Relaxed structures from a DFT study of a neutral Si atom on In's site in clean InP(001)-2×4 with mixed dimers

They can include metastable forms and reference structures, such as a clean host or a free molecule. Learned potentials proposed many of the starting structures, and made any amorphous part.

A slab (H24In81P82Si, net moment 1 μB), relaxed in r2SCAN+rVV10 with the first 56 atoms held:
188
Lattice="16.6476 0 0 0 16.6476 0 0 0 27.5" pbc="T T F"
H 0.994 0 6
H 3.168 0 6
H 7.33 0 6
H 9.317 0 6
H 11.492 0 6
H 15.654 0 6
H 3.168 4.162 6
H 5.155 4.162 6
H 7.33 4.162 6
H 11.492 4.162 6
H 13.479 4.162 6
H 15.654 4.162 6
H 0.994 8.324 6
H 3.168 8.324 6
H 7.33 8.324 6
H 9.317 8.324 6
H 11.492 8.324 6
H 15.654 8.324 6
H 3.168 12.486 6
H 5.155 12.486 6
H 7.33 12.486 6
H 11.492 12.486 6
H 13.479 12.486 6
H 15.654 12.486 6
P 2.081 0 6.929
P 6.243 0 6.929
P 10.405 0 6.929
P 14.567 0 6.929
P 2.081 4.162 6.929
P 6.243 4.162 6.929
P 10.405 4.162 6.929
P 14.567 4.162 6.929
P 2.081 8.324 6.929
P 6.243 8.324 6.929
P 10.405 8.324 6.929
P 14.567 8.324 6.929
P 2.081 12.486 6.929
P 6.243 12.486 6.929
P 10.405 12.486 6.929
P 14.567 12.486 6.929
In 2.081 2.081 8.4
In 6.243 2.081 8.4
In 10.405 2.081 8.4
In 14.567 2.081 8.4
In 2.081 6.243 8.4
In 6.243 6.243 8.4
In 10.405 6.243 8.4
In 14.567 6.243 8.4
In 2.081 10.405 8.4
In 6.243 10.405 8.4
In 10.405 10.405 8.4
In 14.567 10.405 8.4
In 2.081 14.567 8.4
In 6.243 14.567 8.4
In 10.405 14.567 8.4
In 14.567 14.567 8.4
P 4.173 2.041 9.875
P 12.515 2.042 9.877
P 0.021 2.099 9.87
P 8.344 2.108 9.869
P 0.02 6.214 9.868
P 8.344 6.213 9.868
P 4.175 6.278 9.877
P 12.514 6.278 9.878
P 0.021 10.432 9.871
P 4.173 10.369 9.876
P 8.344 10.436 9.869
P 12.515 10.37 9.877
P 0.021 14.547 9.868
P 8.344 14.539 9.867
P 4.174 14.606 9.877
P 12.515 14.605 9.878
In 8.369 -0.002 11.316
In 4.178 4.158 11.309
In 12.561 4.158 11.31
In 0.045 8.321 11.317
In 8.369 8.324 11.31
In 4.177 12.488 11.31
In 12.562 12.488 11.311
In 0.046 16.645 11.333
In 4.225 0 11.402
In 12.611 0.001 11.401
In 0.094 4.156 11.354
In 8.419 4.161 11.366
In 4.225 8.325 11.396
In 12.611 8.325 11.394
In 0.094 12.493 11.356
In 8.419 12.49 11.368
P 6.316 0 12.832
P 10.47 0.001 12.787
P 2.133 4.157 12.845
P 6.28 4.153 12.756
P 10.506 4.153 12.803
P 14.654 4.158 12.802
P 2.105 8.315 12.836
P 6.317 8.331 12.825
P 10.469 8.331 12.779
P 2.132 12.495 12.847
P 6.279 12.49 12.756
P 10.507 12.49 12.803
P 14.655 12.496 12.805
P 14.68 8.317 12.879
P 2.109 16.644 12.852
P 14.677 16.645 12.894
In 6.282 6.218 14.239
In 10.497 6.246 14.24
In 2.089 2.088 14.33
In 6.308 2.103 14.266
In 10.471 2.076 14.267
In 14.69 2.114 14.329
In 2.08 6.229 14.325
In 14.7 6.204 14.325
In 2.08 10.41 14.306
In 6.306 10.436 14.257
In 10.473 10.409 14.258
In 14.699 10.437 14.306
In 6.288 14.542 14.261
In 14.685 14.535 14.344
In 2.095 14.559 14.345
In 10.492 14.57 14.262
P 8.39 6.21 15.647
P 4.214 2.112 15.727
P 8.39 2.101 15.724
P 12.567 2.111 15.727
P 4.2 6.209 15.717
P 12.581 6.21 15.717
P 4.2 10.437 15.699
P 12.58 10.436 15.699
P 8.39 10.471 15.709
P 8.39 14.539 15.683
P 4.213 14.537 15.752
P 12.568 14.538 15.752
P 0.066 2.113 15.909
P 0.066 6.22 15.92
P 0.066 10.402 15.892
P 0.066 14.549 15.924
In 4.197 0.015 17.147
In 12.597 0.015 17.149
In 4.132 8.333 17.1
In 8.387 8.317 17.052
In 12.66 8.333 17.102
In 8.387 16.622 17.129
In 4.238 4.162 17.24
In 8.394 4.191 17.19
In 12.532 4.162 17.239
In 4.252 12.459 17.244
In 8.394 12.529 17.239
In 12.518 12.459 17.242
In 0.064 0.018 17.396
In 0.064 8.32 17.413
In 0.071 12.458 17.435
In 0.07 4.163 17.483
P 6.276 8.288 18.431
P 10.507 8.288 18.423
P 6.3 16.578 18.562
P 10.484 16.579 18.553
P 6.366 4.203 18.714
P 10.414 4.203 18.72
P 6.352 12.507 18.752
P 10.428 12.507 18.759
P 2.21 0.061 18.852
P 14.575 0.06 18.863
P 2.249 4.148 18.934
P 14.53 4.147 18.925
P 2.218 8.339 18.861
P 14.567 8.339 18.87
P 2.22 12.419 18.902
P 14.56 12.418 18.893
In 3.241 14.58 19.834
In 13.541 14.575 19.835
In 3.386 6.274 19.908
In 13.396 6.271 19.907
In 3.468 2.072 20.009
In 13.314 2.075 20.009
In 6.458 10.267 20.018
In 10.324 10.263 20.016
In 3.461 10.356 19.992
In 13.321 10.358 19.992
In 6.47 2.009 20.057
In 10.312 2.005 20.056
In 6.297 6.372 20.156
In 10.487 6.377 20.155
In 6.051 14.6 20.316
In 10.731 14.606 20.314
In 8.39 15.776 21.36
Si 8.392 7.33 21.457
P 8.392 9.593 21.596
P 8.391 1.662 21.714

A slab (H24In81P82Si, net moment 1 μB), relaxed in r2SCAN+rVV10 with the first 56 atoms held:
188
Lattice="16.6476 0 0 0 16.6476 0 0 0 27.5" pbc="T T F"
H 0.994 0 6
H 3.168 0 6
H 7.33 0 6
H 9.317 0 6
H 11.492 0 6
H 15.654 0 6
H 3.168 4.162 6
H 5.155 4.162 6
H 7.33 4.162 6
H 11.492 4.162 6
H 13.479 4.162 6
H 15.654 4.162 6
H 0.994 8.324 6
H 3.168 8.324 6
H 7.33 8.324 6
H 9.317 8.324 6
H 11.492 8.324 6
H 15.654 8.324 6
H 3.168 12.486 6
H 5.155 12.486 6
H 7.33 12.486 6
H 11.492 12.486 6
H 13.479 12.486 6
H 15.654 12.486 6
P 2.081 0 6.929
P 6.243 0 6.929
P 10.405 0 6.929
P 14.567 0 6.929
P 2.081 4.162 6.929
P 6.243 4.162 6.929
P 10.405 4.162 6.929
P 14.567 4.162 6.929
P 2.081 8.324 6.929
P 6.243 8.324 6.929
P 10.405 8.324 6.929
P 14.567 8.324 6.929
P 2.081 12.486 6.929
P 6.243 12.486 6.929
P 10.405 12.486 6.929
P 14.567 12.486 6.929
In 2.081 2.081 8.4
In 6.243 2.081 8.4
In 10.405 2.081 8.4
In 14.567 2.081 8.4
In 2.081 6.243 8.4
In 6.243 6.243 8.4
In 10.405 6.243 8.4
In 14.567 6.243 8.4
In 2.081 10.405 8.4
In 6.243 10.405 8.4
In 10.405 10.405 8.4
In 14.567 10.405 8.4
In 2.081 14.567 8.4
In 6.243 14.567 8.4
In 10.405 14.567 8.4
In 14.567 14.567 8.4
P 4.173 2.043 9.877
P 12.514 2.047 9.879
P 0.023 2.106 9.875
P 8.344 2.111 9.871
P 0.02 6.21 9.866
P 8.344 6.21 9.866
P 4.175 6.274 9.876
P 12.513 6.276 9.877
P 0.021 10.428 9.872
P 4.173 10.366 9.875
P 8.344 10.434 9.868
P 12.515 10.371 9.877
P 0.02 14.545 9.866
P 8.344 14.542 9.866
P 4.175 14.605 9.876
P 12.513 14.609 9.876
In 8.369 0 11.315
In 4.178 4.158 11.315
In 12.555 4.162 11.318
In 0.043 8.314 11.316
In 8.369 8.319 11.306
In 4.178 12.485 11.306
In 12.563 12.491 11.307
In 0.05 16.645 11.327
In 4.227 0.001 11.4
In 12.604 0.004 11.401
In 0.099 4.163 11.368
In 8.417 4.163 11.372
In 4.224 8.321 11.393
In 12.61 8.323 11.391
In 0.095 12.491 11.354
In 8.421 12.491 11.362
P 6.283 12.487 12.749
P 6.318 0.004 12.832
P 10.464 0.009 12.793
P 6.28 4.154 12.765
P 10.5 4.161 12.816
P 14.65 4.171 12.808
P 2.104 8.303 12.832
P 6.317 8.318 12.819
P 10.468 8.324 12.775
P 2.135 12.492 12.843
P 10.508 12.497 12.798
P 14.653 12.497 12.801
P 2.113 16.627 12.848
P 14.678 -0.001 12.88
P 2.141 4.167 12.863
P 14.677 8.316 12.877
In 6.311 10.427 14.24
In 10.481 10.408 14.238
In 2.09 2.074 14.315
In 6.315 2.103 14.274
In 10.457 2.082 14.28
In 14.681 2.114 14.313
In 6.275 6.217 14.252
In 14.685 6.216 14.339
In 10.487 6.253 14.259
In 2.071 10.4 14.29
In 14.698 10.435 14.3
In 6.281 14.541 14.25
In 14.7 14.542 14.332
In 10.491 14.573 14.262
In 2.098 6.24 14.356
In 2.11 14.547 14.355
P 4.21 2.08 15.718
P 12.564 2.123 15.72
P 8.376 6.219 15.674
P 12.565 6.228 15.744
P 4.2 10.414 15.663
P 12.576 10.437 15.691
P 8.399 10.453 15.687
P 8.379 14.547 15.674
P 12.582 14.561 15.731
P 8.383 2.123 15.755
P 4.218 6.228 15.767
P 4.228 14.496 15.767
P 0.059 2.091 15.881
P 0.061 6.232 15.923
P 0.065 10.416 15.877
P 0.074 14.541 15.92
In 12.608 0.03 17.14
In 8.391 8.33 17.073
In 4.161 8.375 17.147
In 12.62 8.36 17.129
In 4.212 16.632 17.143
In 8.383 16.623 17.133
In 4.233 4.126 17.225
In 8.38 4.215 17.24
In 12.503 4.161 17.247
In 4.228 12.39 17.247
In 8.391 12.515 17.197
In 12.564 12.477 17.205
In 0.066 0.008 17.387
In 0.037 4.142 17.43
In 0.067 8.346 17.406
In 0.102 12.457 17.451
P 10.48 8.283 18.504
P 6.308 8.414 18.536
P 10.494 16.6 18.54
P 6.303 16.505 18.579
P 6.321 4.213 18.728
P 6.361 12.308 18.737
P 10.452 12.596 18.671
P 2.216 0.036 18.841
P 10.413 4.244 18.762
P 14.581 0.071 18.856
P 2.193 4.073 18.882
P 14.534 4.119 18.903
P 2.215 8.449 18.852
P 14.564 8.408 18.862
P 2.249 12.347 18.913
P 14.568 12.415 18.883
In 3.144 6.274 19.74
In 13.514 6.287 19.831
Si 6.346 10.285 19.825
In 3.221 14.528 19.781
In 13.56 14.575 19.807
In 10.155 10.395 19.89
In 3.453 2.04 20.015
In 6.457 1.984 20.032
In 10.274 2.018 20.038
In 13.299 2.063 20.032
In 13.261 10.402 20.059
In 5.924 6.323 20.275
In 10.687 6.366 20.314
In 6.024 14.471 20.329
In 10.754 14.636 20.304
In 3.462 10.357 20.367
In 8.253 7.531 21.232
P 8.04 10.112 21.347
In 8.362 15.724 21.316
P 8.364 1.613 21.695

A slab (H24In81P82Si, net moment 1 μB), relaxed in r2SCAN+rVV10 with the first 56 atoms held:
188
Lattice="16.6476 0 0 0 16.6476 0 0 0 27.5" pbc="T T F"
H 0.994 0 6
H 3.168 0 6
H 7.33 0 6
H 9.317 0 6
H 11.492 0 6
H 15.654 0 6
H 3.168 4.162 6
H 5.155 4.162 6
H 7.33 4.162 6
H 11.492 4.162 6
H 13.479 4.162 6
H 15.654 4.162 6
H 0.994 8.324 6
H 3.168 8.324 6
H 7.33 8.324 6
H 9.317 8.324 6
H 11.492 8.324 6
H 15.654 8.324 6
H 3.168 12.486 6
H 5.155 12.486 6
H 7.33 12.486 6
H 11.492 12.486 6
H 13.479 12.486 6
H 15.654 12.486 6
P 2.081 0 6.929
P 6.243 0 6.929
P 10.405 0 6.929
P 14.567 0 6.929
P 2.081 4.162 6.929
P 6.243 4.162 6.929
P 10.405 4.162 6.929
P 14.567 4.162 6.929
P 2.081 8.324 6.929
P 6.243 8.324 6.929
P 10.405 8.324 6.929
P 14.567 8.324 6.929
P 2.081 12.486 6.929
P 6.243 12.486 6.929
P 10.405 12.486 6.929
P 14.567 12.486 6.929
In 2.081 2.081 8.4
In 6.243 2.081 8.4
In 10.405 2.081 8.4
In 14.567 2.081 8.4
In 2.081 6.243 8.4
In 6.243 6.243 8.4
In 10.405 6.243 8.4
In 14.567 6.243 8.4
In 2.081 10.405 8.4
In 6.243 10.405 8.4
In 10.405 10.405 8.4
In 14.567 10.405 8.4
In 2.081 14.567 8.4
In 6.243 14.567 8.4
In 10.405 14.567 8.4
In 14.567 14.567 8.4
P 4.174 2.041 9.874
P 12.515 2.04 9.877
P 0.019 2.098 9.869
P 8.345 2.107 9.868
P 0.02 6.217 9.867
P 8.345 6.214 9.866
P 4.175 6.281 9.876
P 12.513 6.278 9.879
P 0.019 10.435 9.869
P 4.173 10.373 9.875
P 8.345 10.439 9.867
P 12.515 10.373 9.877
P 0.021 14.539 9.87
P 8.345 14.538 9.869
P 4.176 14.604 9.879
P 12.513 14.601 9.882
In 4.178 4.16 11.306
In 12.565 4.157 11.309
In 0.04 8.326 11.314
In 8.371 8.327 11.305
In 4.178 12.487 11.316
In 12.556 12.485 11.321
In 0.049 16.642 11.327
In 8.371 16.645 11.316
In 4.229 0 11.401
In 12.607 0 11.403
In 0.09 4.156 11.351
In 8.422 4.161 11.362
In 4.223 8.329 11.393
In 12.611 8.328 11.392
In 0.092 12.487 11.366
In 8.419 12.49 11.371
P 6.285 4.153 12.748
P 2.111 -0.001 12.846
P 6.32 0.006 12.832
P 10.466 0.003 12.794
P 2.131 4.156 12.836
P 10.509 4.152 12.799
P 14.654 4.164 12.806
P 2.101 8.326 12.828
P 6.319 8.341 12.816
P 10.47 8.336 12.776
P 6.282 12.487 12.764
P 10.499 12.483 12.818
P 14.649 12.485 12.816
P 14.678 8.316 12.88
P 2.135 12.492 12.857
P 14.68 16.633 12.885
In 6.285 6.224 14.218
In 10.514 6.247 14.228
In 2.108 2.09 14.326
In 6.312 2.109 14.267
In 10.464 2.082 14.274
In 14.706 2.104 14.309
In 2.063 6.235 14.302
In 14.696 6.211 14.335
In 2.089 10.407 14.32
In 6.308 10.433 14.267
In 10.457 10.399 14.276
In 14.686 10.425 14.322
In 6.288 14.547 14.257
In 14.679 14.53 14.347
In 2.087 14.566 14.34
In 10.487 14.57 14.268
P 8.399 6.224 15.621
P 4.227 2.136 15.731
P 8.384 2.13 15.741
P 12.582 2.086 15.7
P 4.192 6.217 15.669
P 12.578 6.215 15.732
P 4.211 10.423 15.719
P 8.378 10.445 15.748
P 12.561 10.419 15.72
P 8.383 14.547 15.688
P 4.208 14.555 15.741
P 12.563 14.524 15.758
P 0.078 2.106 15.892
P 0.069 6.224 15.92
P 0.063 10.404 15.895
P 0.062 14.55 15.924
In 4.207 0.031 17.138
In 12.603 0.007 17.143
In 4.119 8.293 17.101
In 8.404 8.28 17.087
In 12.608 8.328 17.144
In 8.381 16.638 17.128
In 12.569 4.129 17.206
In 4.223 4.215 17.23
In 8.416 4.24 17.194
In 4.237 12.477 17.222
In 8.381 12.534 17.241
In 12.507 12.447 17.256
In 0.058 0.022 17.391
In 0.074 8.325 17.42
In 0.039 12.46 17.437
In 0.118 4.152 17.464
P 6.259 8.16 18.476
P 10.48 8.22 18.54
P 10.486 16.564 18.542
P 6.301 0.016 18.567
P 10.463 4.179 18.678
P 6.356 4.378 18.705
P 6.325 12.5 18.725
P 2.212 0.065 18.842
P 10.412 12.511 18.768
P 14.573 0.054 18.861
P 14.574 4.096 18.889
P 2.279 4.188 18.918
P 2.236 8.299 18.854
P 14.563 8.374 18.869
P 2.202 12.447 18.887
P 14.539 12.401 18.908
In 13.532 6.24 19.838
In 3.243 14.593 19.833
In 13.536 14.57 19.83
In 3.432 2.104 19.949
Si 6.024 6.353 19.876
In 3.382 10.354 19.917
In 10.283 2.002 20.011
In 13.308 2.063 20.022
In 10.184 10.282 20.025
In 6.397 2.117 20.086
In 6.318 10.273 20.051
In 13.261 10.36 20.059
In 10.703 6.22 20.284
In 3.239 6.281 20.25
In 6.055 14.621 20.282
In 10.723 14.616 20.328
In 8.226 7.285 21.075
In 8.372 15.818 21.338
P 8.254 9.792 21.645
P 8.371 1.709 21.685

A slab (H24In81P82Si, net moment 1 μB), relaxed in r2SCAN+rVV10 with the first 56 atoms held:
188
Lattice="16.6476 0 0 0 16.6476 0 0 0 27.5" pbc="T T F"
H 0.994 0 6
H 3.168 0 6
H 7.33 0 6
H 9.317 0 6
H 11.492 0 6
H 15.654 0 6
H 3.168 4.162 6
H 5.155 4.162 6
H 7.33 4.162 6
H 11.492 4.162 6
H 13.479 4.162 6
H 15.654 4.162 6
H 0.994 8.324 6
H 3.168 8.324 6
H 7.33 8.324 6
H 9.317 8.324 6
H 11.492 8.324 6
H 15.654 8.324 6
H 3.168 12.486 6
H 5.155 12.486 6
H 7.33 12.486 6
H 11.492 12.486 6
H 13.479 12.486 6
H 15.654 12.486 6
P 2.081 0 6.929
P 6.243 0 6.929
P 10.405 0 6.929
P 14.567 0 6.929
P 2.081 4.162 6.929
P 6.243 4.162 6.929
P 10.405 4.162 6.929
P 14.567 4.162 6.929
P 2.081 8.324 6.929
P 6.243 8.324 6.929
P 10.405 8.324 6.929
P 14.567 8.324 6.929
P 2.081 12.486 6.929
P 6.243 12.486 6.929
P 10.405 12.486 6.929
P 14.567 12.486 6.929
In 2.081 2.081 8.4
In 6.243 2.081 8.4
In 10.405 2.081 8.4
In 14.567 2.081 8.4
In 2.081 6.243 8.4
In 6.243 6.243 8.4
In 10.405 6.243 8.4
In 14.567 6.243 8.4
In 2.081 10.405 8.4
In 6.243 10.405 8.4
In 10.405 10.405 8.4
In 14.567 10.405 8.4
In 2.081 14.567 8.4
In 6.243 14.567 8.4
In 10.405 14.567 8.4
In 14.567 14.567 8.4
P 4.173 2.04 9.874
P 12.514 2.04 9.877
P 0.02 2.1 9.869
P 8.345 2.105 9.867
P 0.02 6.216 9.866
P 8.345 6.214 9.867
P 4.176 6.28 9.877
P 12.513 6.278 9.88
P 0.02 10.434 9.869
P 4.174 10.373 9.875
P 8.345 10.441 9.867
P 12.515 10.374 9.877
P 0.019 14.539 9.869
P 8.345 14.538 9.868
P 4.175 14.603 9.879
P 12.515 14.603 9.884
In 4.181 4.158 11.306
In 12.557 4.156 11.31
In 0.042 8.324 11.313
In 8.374 8.329 11.304
In 4.178 12.486 11.317
In 12.563 12.485 11.322
In 0.042 16.641 11.324
In 8.369 16.644 11.316
In 4.225 0 11.401
In 12.61 0.002 11.405
In 0.091 4.159 11.353
In 8.425 4.159 11.36
In 4.229 8.329 11.392
In 12.605 8.33 11.393
In 0.092 12.488 11.364
In 8.419 12.491 11.371
P 6.288 4.147 12.746
P 6.317 -0.001 12.831
P 10.467 0.005 12.791
P 2.133 4.159 12.837
P 10.505 4.156 12.808
P 14.649 4.158 12.801
P 2.105 8.323 12.825
P 6.324 8.342 12.816
P 10.468 8.333 12.783
P 6.282 12.49 12.765
P 10.504 12.487 12.812
P 14.656 12.482 12.822
P 2.102 16.639 12.841
P 14.677 8.322 12.873
P 2.132 12.49 12.855
P 14.681 16.643 12.894
In 6.306 6.221 14.21
In 10.498 6.249 14.247
In 2.084 2.084 14.313
In 6.313 2.101 14.264
In 10.462 2.079 14.275
In 14.699 2.114 14.328
In 2.087 6.237 14.307
In 14.677 6.212 14.313
In 2.085 10.403 14.314
In 6.316 10.436 14.267
In 10.467 10.406 14.271
In 14.7 10.42 14.331
In 6.277 14.545 14.267
In 14.686 14.533 14.346
In 2.088 14.562 14.343
In 10.487 14.573 14.263
P 4.206 2.104 15.701
P 8.383 2.122 15.741
P 12.573 2.099 15.714
P 4.224 6.212 15.67
P 8.389 6.224 15.654
P 12.574 6.22 15.731
P 4.206 10.43 15.703
P 12.573 10.42 15.717
P 8.391 10.457 15.738
P 8.382 14.549 15.683
P 12.567 14.533 15.747
P 4.198 14.548 15.756
P 0.077 2.12 15.913
P 0.058 6.227 15.881
P 0.078 10.386 15.915
P 0.065 14.548 15.927
In 4.181 0.031 17.149
In 12.598 0.008 17.143
In 4.218 8.304 17.08
In 8.401 8.305 17.099
In 12.612 8.331 17.145
In 8.379 16.632 17.131
In 12.537 4.147 17.221
In 4.266 4.173 17.183
In 8.388 4.22 17.212
In 4.226 12.46 17.235
In 8.388 12.539 17.238
In 12.519 12.456 17.24
In 0.071 0.02 17.398
In 0.052 8.285 17.417
In 0.068 12.457 17.444
In 0.062 4.195 17.454
P 10.489 8.24 18.53
P 6.297 8.285 18.511
P 10.484 16.568 18.545
P 6.283 16.593 18.564
P 6.325 4.224 18.702
P 10.435 4.196 18.702
P 10.428 12.509 18.747
P 6.323 12.553 18.724
P 2.278 8.171 18.815
P 2.208 0.117 18.86
P 14.575 0.052 18.855
P 14.545 4.13 18.905
P 2.285 4.314 18.869
P 14.561 8.352 18.883
P 2.214 12.381 18.908
P 14.552 12.412 18.895
In 3.215 14.589 19.825
In 13.537 14.571 19.833
Si 2.979 6.261 19.863
In 13.442 6.254 19.885
In 6.512 2.037 20.018
In 10.321 2.003 20.029
In 13.323 2.064 20.003
In 3.468 2.175 20.044
In 3.454 10.274 20.018
In 10.257 10.291 20.039
In 6.468 10.354 20.016
In 13.295 10.371 20.03
In 5.717 6.312 20.157
In 10.574 6.273 20.293
In 6.029 14.62 20.318
In 10.724 14.6 20.308
In 8.121 7.371 21.283
In 8.384 15.78 21.348
P 8.404 1.671 21.694
P 8.334 9.912 21.686

A slab (H24In81P82Si, net moment 1 μB), relaxed in r2SCAN+rVV10 with the first 56 atoms held:
188
Lattice="16.6476 0 0 0 16.6476 0 0 0 27.5" pbc="T T F"
H 0.994 0 6
H 3.168 0 6
H 7.33 0 6
H 9.317 0 6
H 11.492 0 6
H 15.654 0 6
H 3.168 4.162 6
H 5.155 4.162 6
H 7.33 4.162 6
H 11.492 4.162 6
H 13.479 4.162 6
H 15.654 4.162 6
H 0.994 8.324 6
H 3.168 8.324 6
H 7.33 8.324 6
H 9.317 8.324 6
H 11.492 8.324 6
H 15.654 8.324 6
H 3.168 12.486 6
H 5.155 12.486 6
H 7.33 12.486 6
H 11.492 12.486 6
H 13.479 12.486 6
H 15.654 12.486 6
P 2.081 0 6.929
P 6.243 0 6.929
P 10.405 0 6.929
P 14.567 0 6.929
P 2.081 4.162 6.929
P 6.243 4.162 6.929
P 10.405 4.162 6.929
P 14.567 4.162 6.929
P 2.081 8.324 6.929
P 6.243 8.324 6.929
P 10.405 8.324 6.929
P 14.567 8.324 6.929
P 2.081 12.486 6.929
P 6.243 12.486 6.929
P 10.405 12.486 6.929
P 14.567 12.486 6.929
In 2.081 2.081 8.4
In 6.243 2.081 8.4
In 10.405 2.081 8.4
In 14.567 2.081 8.4
In 2.081 6.243 8.4
In 6.243 6.243 8.4
In 10.405 6.243 8.4
In 14.567 6.243 8.4
In 2.081 10.405 8.4
In 6.243 10.405 8.4
In 10.405 10.405 8.4
In 14.567 10.405 8.4
In 2.081 14.567 8.4
In 6.243 14.567 8.4
In 10.405 14.567 8.4
In 14.567 14.567 8.4
P 0.021 2.104 9.867
P 4.178 2.055 9.884
P 8.344 2.113 9.868
P 12.511 2.054 9.884
P 0.02 6.214 9.865
P 8.344 6.21 9.863
P 4.177 6.274 9.876
P 12.512 6.275 9.877
P 0.021 10.427 9.867
P 4.175 10.37 9.875
P 8.344 10.439 9.864
P 12.514 10.371 9.876
P 0.02 14.539 9.865
P 8.344 14.538 9.869
P 4.18 14.597 9.884
P 12.509 14.597 9.884
In 8.372 0.001 11.31
In 4.195 4.17 11.332
In 12.546 4.17 11.333
In 0.043 8.319 11.315
In 8.37 8.324 11.293
In 4.193 12.477 11.324
In 12.545 12.478 11.326
In 0.044 16.645 11.315
In 4.231 0.003 11.395
In 12.607 0.003 11.396
In 0.094 4.16 11.356
In 8.421 4.164 11.367
In 4.219 8.322 11.386
In 12.617 8.323 11.385
In 0.092 12.484 11.354
In 8.42 12.488 11.367
P 6.323 0.012 12.826
P 10.466 0.013 12.783
P 2.136 4.165 12.845
P 6.307 4.184 12.79
P 10.481 4.181 12.835
P 14.652 4.161 12.803
P 2.106 8.308 12.829
P 6.318 8.329 12.804
P 10.468 8.331 12.758
P 2.136 12.489 12.841
P 6.301 12.465 12.784
P 10.485 12.461 12.833
P 14.648 12.488 12.8
P 2.106 16.637 12.827
P 14.679 8.313 12.874
P 14.681 16.642 12.874
In 6.29 14.55 14.246
In 10.495 14.575 14.245
In 2.083 2.077 14.303
In 6.328 2.11 14.272
In 10.472 2.083 14.279
In 14.684 2.104 14.316
In 2.076 6.234 14.334
In 14.701 6.209 14.329
In 6.301 6.26 14.27
In 10.486 6.286 14.264
In 2.083 10.401 14.293
In 6.321 10.395 14.275
In 10.47 10.366 14.283
In 14.676 10.429 14.302
In 14.7 14.537 14.324
In 2.085 14.561 14.327
P 4.208 2.095 15.69
P 12.572 2.117 15.717
P 8.397 2.167 15.744
P 4.21 6.197 15.716
P 12.571 6.192 15.706
P 4.208 10.44 15.686
P 12.566 10.41 15.712
P 8.392 14.526 15.66
P 4.206 14.554 15.719
P 12.581 14.553 15.714
P 8.395 6.422 15.767
P 8.391 10.264 15.812
P 0.068 2.088 15.876
P 0.065 6.213 15.92
P 0.061 10.415 15.858
P 0.07 14.537 15.916
In 4.191 0.018 17.134
In 12.607 0.018 17.127
In 4.272 8.33 17.069
Si 8.397 8.323 17.054
In 12.528 8.282 17.113
In 8.396 16.636 17.112
In 4.238 4.123 17.214
In 8.415 4.273 17.244
In 4.244 12.485 17.201
In 8.397 12.501 17.211
In 12.53 12.48 17.191
In 12.556 4.167 17.257
In 0.069 0.009 17.382
In 0.02 8.344 17.374
In 0.073 12.444 17.431
In 0.045 4.124 17.457
P 6.526 8.275 18.331
P 10.252 8.272 18.347
P 6.301 16.584 18.536
P 10.494 16.584 18.525
P 6.343 4.206 18.69
P 10.452 4.214 18.722
P 6.343 12.547 18.681
P 10.442 12.551 18.679
P 14.582 0.039 18.842
P 2.214 0.058 18.841
P 14.501 8.299 18.793
P 2.251 8.373 18.755
P 2.231 4.105 18.886
P 14.547 4.141 18.89
P 2.24 12.411 18.89
P 14.548 12.411 18.873
In 3.302 6.272 19.768
In 3.256 14.58 19.819
In 13.537 14.569 19.821
In 3.53 10.337 19.897
In 6.539 10.327 19.944
In 13.299 10.313 19.853
In 6.512 2.016 20.019
In 10.369 2.007 20.037
In 3.484 2.065 20.015
In 13.362 2.083 19.968
In 10.322 10.334 19.956
In 6.153 6.325 20.221
In 10.854 6.33 20.209
In 13.784 6.255 20.314
In 6.069 14.61 20.293
In 10.729 14.61 20.277
In 8.514 7.488 21.242
In 8.407 15.784 21.335
P 8.417 10.019 21.64
P 8.423 1.668 21.682
